Relaxed surfaces of Au2Na8Te5Cl30 (P-1)

Miller indices refer to the conventional cell with roughly a = 11.7 Å, b = 17.9 Å, c = 7.1 Å, alpha = 100.4°, beta = 56.5°, gamma = 109.1°. A slab's termination, or an adsorbate's site, needn't be the most stable one. Unless it was free, the lattice is the bulk crystal's, which may come from another functional.

A (001) slab (4 Au, 60 Cl, 16 Na and 10 Te atoms), relaxed in r2SCAN+rVV10:
90
Lattice="11.9269 0 0 -5.9344 17.0644 0 0 0 24.1889" pbc="T T F"
Cl 8.356 4.558 7.193
Au 6.102 4.325 7.459
Cl 3.822 4.511 7.551
Cl -2 8.172 7.65
Cl -3.731 11.178 7.591
Cl -0.198 11.19 7.646
Cl 2.242 14.75 7.637
Cl 5.765 0.931 7.681
Cl 2.169 7.946 7.696
Cl 5.827 7.935 7.667
Cl 3.89 11.524 7.71
Cl -2.146 14.955 7.717
Cl 2.076 1.08 7.807
Cl 9.96 1.168 7.768
Cl 0.093 4.313 7.76
Cl 5.791 14.509 7.794
Na -0.105 13.705 8.915
Na 0.081 6.759 9.014
Na 6.013 10.313 9.046
Te 9.995 3.319 9.092
Na 7.883 6.706 9.063
Te 4.021 6.83 9.138
Te -2.023 10.172 9.083
Te 3.888 13.679 9.114
Na 1.918 10.242 9.209
Na -5.842 16.883 9.181
Te -1.985 17.024 9.19
Na 7.808 0.092 9.281
Na 2.097 3.298 9.42
Cl 8.076 2.58 10.436
Cl 9.971 5.539 10.421
Cl -0.184 9.039 10.535
Cl 8.059 9.073 10.508
Cl 1.923 12.653 10.509
Cl 2.208 5.85 10.614
Cl 5.749 5.826 10.603
Cl 4.02 8.839 10.554
Cl 3.945 15.755 10.58
Cl -0.156 15.89 10.591
Cl 4.107 2.042 10.656
Cl -0.328 2.307 10.65
Cl -1.802 12.441 10.716
Au -4.086 12.682 10.729
Cl -3.795 16.032 10.734
Cl 5.573 12.39 10.899
Cl 0.306 4.6 13.29
Cl 9.675 0.959 13.455
Au 9.965 4.309 13.46
Cl 7.681 4.55 13.473
Cl 6.207 14.684 13.539
Cl 1.772 14.949 13.533
Cl 6.035 1.101 13.597
Cl 1.934 1.236 13.609
Cl 1.859 8.152 13.635
Cl 3.671 11.141 13.575
Cl 0.13 11.164 13.586
Cl 3.956 4.337 13.68
Cl -2.18 7.918 13.681
Cl 6.064 7.952 13.654
Cl 7.836 11.452 13.768
Cl -2.197 14.411 13.753
Na 3.782 13.693 14.769
Na -1.929 16.898 14.908
Na 11.721 0.108 15.008
Na 3.961 6.748 14.98
Te 1.929 17.032 14.999
Te 1.991 3.312 15.075
Na -0.134 6.678 15.143
Te 7.902 6.819 15.106
Te 1.858 10.161 15.051
Na -2.004 10.284 15.126
Te -4.116 13.672 15.097
Na 5.798 10.231 15.175
Na 5.984 3.286 15.274
Cl 0.088 2.482 16.395
Cl 5.786 12.678 16.429
Cl -4.081 15.823 16.421
Cl 3.803 15.911 16.382
Cl 8.025 2.035 16.472
Cl 1.989 5.467 16.479
Cl 6.077 5.801 16.542
Cl 7.879 8.819 16.539
Cl 3.71 9.044 16.493
Cl 0.052 9.056 16.522
Cl 0.115 16.06 16.508
Cl 3.637 2.241 16.552
Cl 9.61 5.813 16.597
Cl 2.057 12.48 16.638
Au -0.223 12.666 16.73
Cl -2.477 12.433 16.996

A (001) slab with CO added as an adsorbate (4 Au, 1 C, 60 Cl, 16 Na, 1 O and 10 Te atoms), relaxed in r2SCAN+rVV10 with the first 45 atoms held:
92
Lattice="11.9269 0 0 -5.9344 17.0644 0 0 0 24.1889" pbc="T T F"
Cl 8.356 4.558 5.943
Au 6.102 4.325 6.209
Cl 3.822 4.511 6.301
Cl -3.731 11.178 6.341
Cl 5.765 0.931 6.431
Cl 2.169 7.946 6.446
Cl 5.827 7.935 6.417
Cl -2 8.172 6.4
Cl -0.198 11.19 6.396
Cl 2.242 14.75 6.387
Cl 9.96 1.168 6.518
Cl 0.093 4.313 6.51
Cl 3.89 11.524 6.46
Cl 5.791 14.509 6.544
Cl -2.146 14.955 6.467
Cl 2.076 1.08 6.557
Na -0.105 13.705 7.665
Te 9.995 3.319 7.842
Na 7.883 6.706 7.813
Na 0.081 6.759 7.764
Te -2.023 10.172 7.833
Na 6.013 10.313 7.796
Te 4.021 6.83 7.888
Te 3.888 13.679 7.864
Na -5.842 16.883 7.931
Te -1.985 17.024 7.94
Na 7.808 0.092 8.031
Na 1.918 10.242 7.959
Na 2.097 3.298 8.17
Cl 8.076 2.58 9.186
Cl 9.971 5.539 9.171
Cl 4.02 8.839 9.304
Cl -0.184 9.039 9.285
Cl 8.059 9.073 9.258
Cl 1.923 12.653 9.259
Cl 3.945 15.755 9.33
Cl -0.156 15.89 9.341
Cl 4.107 2.042 9.406
Cl -0.328 2.307 9.4
Cl 2.208 5.85 9.364
Cl 5.749 5.826 9.353
Cl -1.802 12.441 9.466
Au -4.086 12.682 9.479
Cl -3.795 16.032 9.484
Cl 5.573 12.39 9.649
Cl 0.285 4.612 12.064
Cl 9.775 0.904 12.209
Au 9.942 4.314 12.207
Cl 7.658 4.548 12.183
Cl 6.158 1.133 12.275
Cl 1.934 1.225 12.321
Cl 6.178 14.717 12.291
Cl 3.953 4.311 12.402
Cl -2.154 7.864 12.422
Cl 6.076 7.931 12.407
Cl 1.806 8.203 12.386
Cl 3.676 11.149 12.364
Cl 0.167 11.277 12.43
Cl -2.14 14.313 12.437
Cl 1.789 14.955 12.411
Cl 7.787 11.371 12.452
Na -1.875 16.832 13.453
Na 3.906 13.743 13.559
Te 7.956 0.051 13.745
Na 3.964 6.71 13.696
Te 1.993 3.275 13.804
Te 1.859 10.162 13.815
Na -2.027 10.255 13.761
Te -4.037 13.565 13.836
Na 5.904 17.042 13.799
Te 7.908 6.788 13.851
Na 5.983 3.27 14.001
Na -0.138 6.666 13.959
Na 5.806 10.211 13.959
Cl 8.168 2.18 15.119
Cl 0.118 2.412 15.138
Cl 3.653 2.192 15.242
Cl 2.006 5.439 15.221
Cl 3.7 8.97 15.226
Cl 5.855 12.634 15.221
Cl -3.892 15.726 15.176
Cl 3.818 15.966 15.216
Cl 6.076 5.779 15.28
Cl 7.899 8.786 15.276
Cl 0.021 9.117 15.271
Cl 0.083 16.366 15.301
Cl 9.605 5.786 15.367
Cl -2.451 12.368 15.429
Cl 2.32 12.421 15.572
Au 0.533 13.409 16.575
C -0.878 14.217 17.53
O -1.713 14.716 18.102

A (001) slab with CO added as an adsorbate (4 Au, 1 C, 60 Cl, 16 Na, 1 O and 10 Te atoms), relaxed in r2SCAN+rVV10 with the first 45 atoms held:
92
Lattice="11.9269 0 0 -5.9344 17.0644 0 0 0 24.1889" pbc="T T F"
Cl 8.356 4.558 5.943
Au 6.102 4.325 6.209
Cl 3.822 4.511 6.301
Cl -3.731 11.178 6.341
Cl 5.765 0.931 6.431
Cl 2.169 7.946 6.446
Cl 5.827 7.935 6.417
Cl -2 8.172 6.4
Cl -0.198 11.19 6.396
Cl 2.242 14.75 6.387
Cl 9.96 1.168 6.518
Cl 0.093 4.313 6.51
Cl 3.89 11.524 6.46
Cl 5.791 14.509 6.544
Cl -2.146 14.955 6.467
Cl 2.076 1.08 6.557
Na -0.105 13.705 7.665
Te 9.995 3.319 7.842
Na 7.883 6.706 7.813
Na 0.081 6.759 7.764
Te -2.023 10.172 7.833
Na 6.013 10.313 7.796
Te 4.021 6.83 7.888
Te 3.888 13.679 7.864
Na -5.842 16.883 7.931
Te -1.985 17.024 7.94
Na 7.808 0.092 8.031
Na 1.918 10.242 7.959
Na 2.097 3.298 8.17
Cl 8.076 2.58 9.186
Cl 9.971 5.539 9.171
Cl 4.02 8.839 9.304
Cl -0.184 9.039 9.285
Cl 8.059 9.073 9.258
Cl 1.923 12.653 9.259
Cl 3.945 15.755 9.33
Cl -0.156 15.89 9.341
Cl 4.107 2.042 9.406
Cl -0.328 2.307 9.4
Cl 2.208 5.85 9.364
Cl 5.749 5.826 9.353
Cl -1.802 12.441 9.466
Au -4.086 12.682 9.479
Cl -3.795 16.032 9.484
Cl 5.573 12.39 9.649
Na -1.65 16.759 11.68
Cl 9.872 0.937 12.117
Cl 0.268 4.588 12.086
Au 9.914 4.404 12.233
Cl 7.629 4.708 12.211
Cl 5.885 14.668 12.303
Cl 2.105 1.22 12.424
Cl 5.932 7.934 12.429
Cl -2.286 7.962 12.415
Cl 1.733 8.273 12.395
Cl 0.017 11.349 12.439
Cl 3.517 11.27 12.397
Cl 7.566 11.294 12.436
Cl -2.438 14.216 12.377
Cl 6.21 1.418 12.495
Cl 4.004 4.397 12.54
Cl 1.585 15.208 12.665
Na -0.002 0.019 13.641
Na 3.651 13.829 13.719
Na 3.871 6.779 13.821
Te 1.709 10.232 13.84
Na -2.187 10.359 13.765
Te 8.156 0.425 13.947
Te 2.058 3.313 13.921
Na -0.219 6.702 13.863
Te 7.823 6.913 13.897
Na 5.613 10.196 13.921
Te -4.36 13.508 13.894
Na 6.055 3.405 14.275
O -1.595 16.241 14.554
Cl 8.72 2.652 14.848
C -0.945 15.383 14.901
Cl 0.242 2.33 15.228
Cl -0.125 9.142 15.231
Cl 3.968 16.204 15.247
Cl 1.884 5.488 15.261
Cl 7.767 8.928 15.29
Cl 3.534 9.068 15.291
Cl 5.593 12.56 15.257
Au 0.263 13.984 15.287
Cl -4.412 15.509 15.337
Cl 3.68 2.421 15.445
Cl 6.026 5.907 15.4
Cl 9.564 5.989 15.414
Cl -2.74 12.398 15.483
Cl 1.902 12.439 15.689
Cl 6.754 0.333 16.037

A (001) slab with CO added as an adsorbate (4 Au, 1 C, 60 Cl, 16 Na, 1 O and 10 Te atoms), relaxed in r2SCAN+rVV10 with the first 45 atoms held:
92
Lattice="11.9269 0 0 -5.9344 17.0644 0 0 0 24.1889" pbc="T T F"
Cl 8.356 4.558 5.943
Au 6.102 4.325 6.209
Cl 3.822 4.511 6.301
Cl -3.731 11.178 6.341
Cl 5.765 0.931 6.431
Cl 2.169 7.946 6.446
Cl 5.827 7.935 6.417
Cl -2 8.172 6.4
Cl -0.198 11.19 6.396
Cl 2.242 14.75 6.387
Cl 9.96 1.168 6.518
Cl 0.093 4.313 6.51
Cl 3.89 11.524 6.46
Cl 5.791 14.509 6.544
Cl -2.146 14.955 6.467
Cl 2.076 1.08 6.557
Na -0.105 13.705 7.665
Te 9.995 3.319 7.842
Na 7.883 6.706 7.813
Na 0.081 6.759 7.764
Te -2.023 10.172 7.833
Na 6.013 10.313 7.796
Te 4.021 6.83 7.888
Te 3.888 13.679 7.864
Na -5.842 16.883 7.931
Te -1.985 17.024 7.94
Na 7.808 0.092 8.031
Na 1.918 10.242 7.959
Na 2.097 3.298 8.17
Cl 8.076 2.58 9.186
Cl 9.971 5.539 9.171
Cl 4.02 8.839 9.304
Cl -0.184 9.039 9.285
Cl 8.059 9.073 9.258
Cl 1.923 12.653 9.259
Cl 3.945 15.755 9.33
Cl -0.156 15.89 9.341
Cl 4.107 2.042 9.406
Cl -0.328 2.307 9.4
Cl 2.208 5.85 9.364
Cl 5.749 5.826 9.353
Cl -1.802 12.441 9.466
Au -4.086 12.682 9.479
Cl -3.795 16.032 9.484
Cl 5.573 12.39 9.649
Cl 7.742 4.797 12.073
Cl 10.047 0.87 12.186
Au 9.094 2.955 12.248
Cl 0.246 4.508 12.203
Cl 6.026 1.007 12.323
Cl 3.903 4.402 12.303
Cl 1.922 8.212 12.344
Cl 0.183 11.203 12.346
Cl 1.821 1.26 12.359
Cl -2.123 7.909 12.378
Cl 6.107 8.024 12.385
Cl 3.744 11.181 12.372
Cl 6.251 14.747 12.411
Cl 1.791 14.911 12.372
Cl 7.864 11.507 12.54
Cl -2.154 14.476 12.568
Na 3.842 13.683 13.617
Te 1.931 3.419 13.742
Na 4.022 6.756 13.67
Na -2.045 17.043 13.671
Na -0.089 6.675 13.797
Te 7.962 6.85 13.825
Te 1.909 10.164 13.805
Na -1.96 10.262 13.828
Te 1.882 16.995 13.8
Na 5.926 3.346 13.852
Te -4.051 13.683 13.911
Na 5.867 10.232 13.996
Na 11.845 0.145 14.097
Cl 9.659 5.649 15.142
Cl 3.742 2.282 15.217
Cl 0.104 2.597 15.218
Cl 2.02 5.562 15.158
Cl 6.133 5.787 15.229
Cl 0.098 9.034 15.232
Cl 3.74 9.027 15.236
Cl 3.724 15.925 15.234
Cl 0.185 16.048 15.21
Cl 7.833 1.98 15.286
Cl 8.002 8.849 15.324
Cl 5.857 12.689 15.255
Cl -3.969 15.801 15.314
Cl 2.118 12.465 15.482
Au -0.161 12.58 15.546
Cl -2.418 12.369 15.772
O -1.574 7.799 18.08
C 9.352 7.343 18.326

A (001) slab with CO added as an adsorbate (4 Au, 1 C, 60 Cl, 16 Na, 1 O and 10 Te atoms), relaxed in r2SCAN+rVV10 with the first 45 atoms held:
92
Lattice="11.9269 0 0 -5.9344 17.0644 0 0 0 24.1889" pbc="T T F"
Cl 8.356 4.558 5.943
Au 6.102 4.325 6.209
Cl 3.822 4.511 6.301
Cl -3.731 11.178 6.341
Cl 5.765 0.931 6.431
Cl 2.169 7.946 6.446
Cl 5.827 7.935 6.417
Cl -2 8.172 6.4
Cl -0.198 11.19 6.396
Cl 2.242 14.75 6.387
Cl 9.96 1.168 6.518
Cl 0.093 4.313 6.51
Cl 3.89 11.524 6.46
Cl 5.791 14.509 6.544
Cl -2.146 14.955 6.467
Cl 2.076 1.08 6.557
Na -0.105 13.705 7.665
Te 9.995 3.319 7.842
Na 7.883 6.706 7.813
Na 0.081 6.759 7.764
Te -2.023 10.172 7.833
Na 6.013 10.313 7.796
Te 4.021 6.83 7.888
Te 3.888 13.679 7.864
Na -5.842 16.883 7.931
Te -1.985 17.024 7.94
Na 7.808 0.092 8.031
Na 1.918 10.242 7.959
Na 2.097 3.298 8.17
Cl 8.076 2.58 9.186
Cl 9.971 5.539 9.171
Cl 4.02 8.839 9.304
Cl -0.184 9.039 9.285
Cl 8.059 9.073 9.258
Cl 1.923 12.653 9.259
Cl 3.945 15.755 9.33
Cl -0.156 15.89 9.341
Cl 4.107 2.042 9.406
Cl -0.328 2.307 9.4
Cl 2.208 5.85 9.364
Cl 5.749 5.826 9.353
Cl -1.802 12.441 9.466
Au -4.086 12.682 9.479
Cl -3.795 16.032 9.484
Cl 5.573 12.39 9.649
Cl 0.257 4.645 12.014
Cl 9.688 0.876 12.111
Au 9.921 4.337 12.248
Cl 6.231 14.695 12.248
Cl 1.917 1.249 12.307
Cl 3.67 11.129 12.294
Cl 0.129 11.164 12.316
Cl 1.674 14.961 12.306
Cl 6.077 1.226 12.427
Cl 7.637 4.524 12.36
Cl -2.182 7.926 12.437
Cl 6.062 7.955 12.402
Cl 1.849 8.147 12.387
Cl 4.028 4.289 12.539
Cl 7.843 11.459 12.502
Cl -2.171 14.408 12.496
Na 3.771 13.7 13.419
Na -1.906 16.913 13.595
Na 11.73 0.107 13.718
Na 3.952 6.746 13.732
Te 1.971 17.059 13.727
Te 1.95 3.314 13.787
Te 1.857 10.168 13.786
Te -4.111 13.683 13.825
Na -0.148 6.689 13.91
Te 7.896 6.851 13.877
Na 5.797 10.246 13.905
Na -2.002 10.301 13.865
Na 5.995 3.262 14.403
Cl 8.319 2.067 15.142
Cl 0 2.511 15.052
Cl 5.775 12.7 15.136
Cl -4.072 15.839 15.133
Cl 3.831 15.871 15.077
Cl 1.967 5.451 15.225
Cl 3.709 9.059 15.231
Cl 3.472 2.166 15.314
Cl 7.889 8.883 15.278
Cl 0.055 9.081 15.272
Cl 2.06 12.51 15.339
Cl 0.13 16.239 15.314
Cl 6.065 5.925 15.359
Cl 9.597 5.864 15.396
Au -0.217 12.689 15.451
Cl -2.468 12.468 15.737
C 6.075 3.022 17.185
O 6.327 2.86 18.27

A (001) slab (4 Au, 60 Cl, 16 Na and 10 Te atoms), relaxed in r2SCAN+rVV10 with the first 45 atoms held:
90
Lattice="11.9269 0 0 -5.9344 17.0644 0 0 0 24.1889" pbc="T T F"
Cl 8.356 4.558 5.943
Au 6.102 4.325 6.209
Cl 3.822 4.511 6.301
Cl -3.731 11.178 6.341
Cl 5.765 0.931 6.431
Cl 2.169 7.946 6.446
Cl 5.827 7.935 6.417
Cl -2 8.172 6.4
Cl -0.198 11.19 6.396
Cl 2.242 14.75 6.387
Cl 9.96 1.168 6.518
Cl 0.093 4.313 6.51
Cl 3.89 11.524 6.46
Cl 5.791 14.509 6.544
Cl -2.146 14.955 6.467
Cl 2.076 1.08 6.557
Na -0.105 13.705 7.665
Te 9.995 3.319 7.842
Na 7.883 6.706 7.813
Na 0.081 6.759 7.764
Te -2.023 10.172 7.833
Na 6.013 10.313 7.796
Te 4.021 6.83 7.888
Te 3.888 13.679 7.864
Na -5.842 16.883 7.931
Te -1.985 17.024 7.94
Na 7.808 0.092 8.031
Na 1.918 10.242 7.959
Na 2.097 3.298 8.17
Cl 8.076 2.58 9.186
Cl 9.971 5.539 9.171
Cl 4.02 8.839 9.304
Cl -0.184 9.039 9.285
Cl 8.059 9.073 9.258
Cl 1.923 12.653 9.259
Cl 3.945 15.755 9.33
Cl -0.156 15.89 9.341
Cl 4.107 2.042 9.406
Cl -0.328 2.307 9.4
Cl 2.208 5.85 9.364
Cl 5.749 5.826 9.353
Cl -1.802 12.441 9.466
Au -4.086 12.682 9.479
Cl -3.795 16.032 9.484
Cl 5.573 12.39 9.649
Cl 0.278 4.674 12.044
Cl 1.866 1.279 12.232
Au 9.939 4.392 12.191
Cl 7.653 4.553 12.18
Cl 9.591 0.935 12.291
Cl 6.125 1.08 12.321
Cl 6.094 14.681 12.314
Cl 1.939 14.996 12.308
Cl 3.925 4.355 12.397
Cl 6.062 7.96 12.425
Cl 1.804 8.158 12.384
Cl 3.673 11.186 12.384
Cl -2.179 14.345 12.4
Cl -2.185 7.927 12.457
Cl 0.148 11.317 12.468
Cl 7.813 11.372 12.505
Na -2.017 16.851 13.371
Na 3.93 6.765 13.72
Na 3.901 13.666 13.706
Na 5.929 17.031 13.722
Te 7.931 0.005 13.766
Te 1.956 3.309 13.774
Te 1.846 10.177 13.834
Te 7.892 6.825 13.867
Na -2.015 10.315 13.871
Te -4.032 13.583 13.871
Na 5.945 3.307 13.974
Na -0.134 6.733 13.955
Na 5.787 10.242 13.975
Cl 0.062 2.419 15.064
Cl -3.958 15.782 15.147
Cl 8.06 2.104 15.154
Cl 3.615 2.175 15.191
Cl 1.978 5.417 15.233
Cl 3.867 16.032 15.189
Cl 6.055 5.787 15.281
Cl 7.87 8.788 15.314
Cl 3.701 9.019 15.273
Cl 0.02 9.127 15.307
Cl 5.906 12.627 15.303
Cl 9.603 5.803 15.358
Cl -2.377 12.541 15.432
Au 0.784 14.117 15.406
Cl -0.248 16.153 15.412
Cl 2.107 12.267 15.602

A (001) slab (4 Au, 60 Cl, 16 Na and 10 Te atoms), relaxed in HSE06+D4 with the first 45 atoms held:
90
Lattice="11.9269 0 0 -5.9344 17.0644 0 0 0 24.1889" pbc="T T F"
Cl 8.356 4.558 5.943
Au 6.102 4.325 6.209
Cl 3.822 4.511 6.301
Cl -3.731 11.178 6.341
Cl 5.765 0.931 6.431
Cl 2.169 7.946 6.446
Cl 5.827 7.935 6.417
Cl -2 8.172 6.4
Cl -0.198 11.19 6.396
Cl 2.242 14.75 6.387
Cl 9.96 1.168 6.518
Cl 0.093 4.313 6.51
Cl 3.89 11.524 6.46
Cl 5.791 14.509 6.544
Cl -2.146 14.955 6.467
Cl 2.076 1.08 6.557
Na -0.105 13.705 7.665
Te 9.995 3.319 7.842
Na 7.883 6.706 7.813
Na 0.081 6.759 7.764
Te -2.023 10.172 7.833
Na 6.013 10.313 7.796
Te 4.021 6.83 7.888
Te 3.888 13.679 7.864
Na -5.842 16.883 7.931
Te -1.985 17.024 7.94
Na 7.808 0.092 8.031
Na 1.918 10.242 7.959
Na 2.097 3.298 8.17
Cl 8.076 2.58 9.186
Cl 9.971 5.539 9.171
Cl 4.02 8.839 9.304
Cl -0.184 9.039 9.285
Cl 8.059 9.073 9.258
Cl 1.923 12.653 9.259
Cl 3.945 15.755 9.33
Cl -0.156 15.89 9.341
Cl 4.107 2.042 9.406
Cl -0.328 2.307 9.4
Cl 2.208 5.85 9.364
Cl 5.749 5.826 9.353
Cl -1.802 12.441 9.466
Au -4.086 12.682 9.479
Cl -3.795 16.032 9.484
Cl 5.573 12.39 9.649
Cl 0.263 4.721 12.133
Au 9.923 4.442 12.258
Cl 7.641 4.574 12.256
Cl 9.548 0.932 12.412
Cl 6.126 1.068 12.446
Cl 1.896 1.289 12.359
Cl 6.076 14.689 12.419
Cl 1.946 15.032 12.427
Cl 3.929 4.376 12.514
Cl 1.791 8.234 12.511
Cl 3.644 11.2 12.5
Cl -2.216 14.328 12.517
Cl -2.208 7.964 12.595
Cl 6.062 7.976 12.553
Cl 0.159 11.323 12.574
Cl 7.785 11.39 12.62
Na -2.003 16.823 13.488
Na 3.933 6.778 13.835
Na 3.887 13.687 13.821
Na 5.936 17.039 13.818
Te 7.922 0.017 13.886
Te 1.955 3.333 13.859
Te 1.838 10.21 13.948
Te 7.883 6.84 13.975
Na -2.021 10.354 13.962
Te -4.065 13.584 13.971
Na 5.968 3.328 14.056
Na -0.146 6.75 14.084
Na 5.764 10.259 14.094
Cl 0.1 2.434 15.163
Cl -3.97 15.763 15.247
Cl 8.056 2.113 15.251
Cl 3.575 2.241 15.283
Cl 1.971 5.409 15.326
Cl 3.868 16.078 15.285
Cl 6.072 5.803 15.385
Cl 7.85 8.764 15.421
Cl 3.679 9.027 15.371
Cl 0.013 9.16 15.4
Cl 5.888 12.642 15.41
Cl 9.578 5.842 15.472
Cl -2.449 12.543 15.538
Au 0.759 14.165 15.582
Cl -0.277 16.198 15.565
Cl 2.095 12.317 15.718

A (001) slab with CO added as an adsorbate (4 Au, 1 C, 60 Cl, 16 Na, 1 O and 10 Te atoms), relaxed in HSE06+D4 with the first 45 atoms held:
92
Lattice="11.9269 0 0 -5.9344 17.0644 0 0 0 24.1889" pbc="T T F"
Cl 8.356 4.558 5.943
Au 6.102 4.325 6.209
Cl 3.822 4.511 6.301
Cl -3.731 11.178 6.341
Cl 5.765 0.931 6.431
Cl 2.169 7.946 6.446
Cl 5.827 7.935 6.417
Cl -2 8.172 6.4
Cl -0.198 11.19 6.396
Cl 2.242 14.75 6.387
Cl 9.96 1.168 6.518
Cl 0.093 4.313 6.51
Cl 3.89 11.524 6.46
Cl 5.791 14.509 6.544
Cl -2.146 14.955 6.467
Cl 2.076 1.08 6.557
Na -0.105 13.705 7.665
Te 9.995 3.319 7.842
Na 7.883 6.706 7.813
Na 0.081 6.759 7.764
Te -2.023 10.172 7.833
Na 6.013 10.313 7.796
Te 4.021 6.83 7.888
Te 3.888 13.679 7.864
Na -5.842 16.883 7.931
Te -1.985 17.024 7.94
Na 7.808 0.092 8.031
Na 1.918 10.242 7.959
Na 2.097 3.298 8.17
Cl 8.076 2.58 9.186
Cl 9.971 5.539 9.171
Cl 4.02 8.839 9.304
Cl -0.184 9.039 9.285
Cl 8.059 9.073 9.258
Cl 1.923 12.653 9.259
Cl 3.945 15.755 9.33
Cl -0.156 15.89 9.341
Cl 4.107 2.042 9.406
Cl -0.328 2.307 9.4
Cl 2.208 5.85 9.364
Cl 5.749 5.826 9.353
Cl -1.802 12.441 9.466
Au -4.086 12.682 9.479
Cl -3.795 16.032 9.484
Cl 5.573 12.39 9.649
Cl 0.294 4.635 12.137
Cl 7.671 4.581 12.249
Cl 9.778 0.86 12.323
Au 9.95 4.357 12.259
Cl 6.204 1.119 12.383
Cl 1.98 1.228 12.449
Cl 6.191 14.696 12.423
Cl 3.976 4.316 12.508
Cl -2.154 7.902 12.547
Cl 6.098 7.949 12.521
Cl 1.838 8.276 12.493
Cl 3.678 11.179 12.488
Cl 0.207 11.282 12.533
Cl -2.152 14.292 12.539
Cl 7.799 11.398 12.571
Cl 1.811 14.964 12.572
Na -1.826 16.801 13.539
Na 3.919 13.759 13.742
Na 3.994 6.714 13.797
Te 7.979 0.062 13.867
Te 2.014 3.291 13.886
Te 7.923 6.807 13.946
Te 1.882 10.192 13.924
Na -1.999 10.291 13.868
Te -4.024 13.565 13.949
Na 5.929 17.046 13.913
Na 6.03 3.285 14.076
Na -0.127 6.667 14.054
Na 5.813 10.231 14.07
Cl 8.197 2.196 15.205
Cl 0.182 2.422 15.242
Cl 3.643 2.262 15.332
Cl 2.02 5.431 15.3
Cl 3.706 8.976 15.312
Cl 0.053 9.124 15.349
Cl -3.857 15.719 15.271
Cl 3.835 16.015 15.35
Cl 6.117 5.792 15.372
Cl 7.9 8.765 15.372
Cl 5.893 12.636 15.353
Cl 0.099 16.424 15.424
Cl 9.605 5.826 15.465
Cl -2.439 12.381 15.529
Cl 2.35 12.421 15.753
Au 0.573 13.423 16.749
C -0.862 14.247 17.687
O -1.702 14.74 18.242
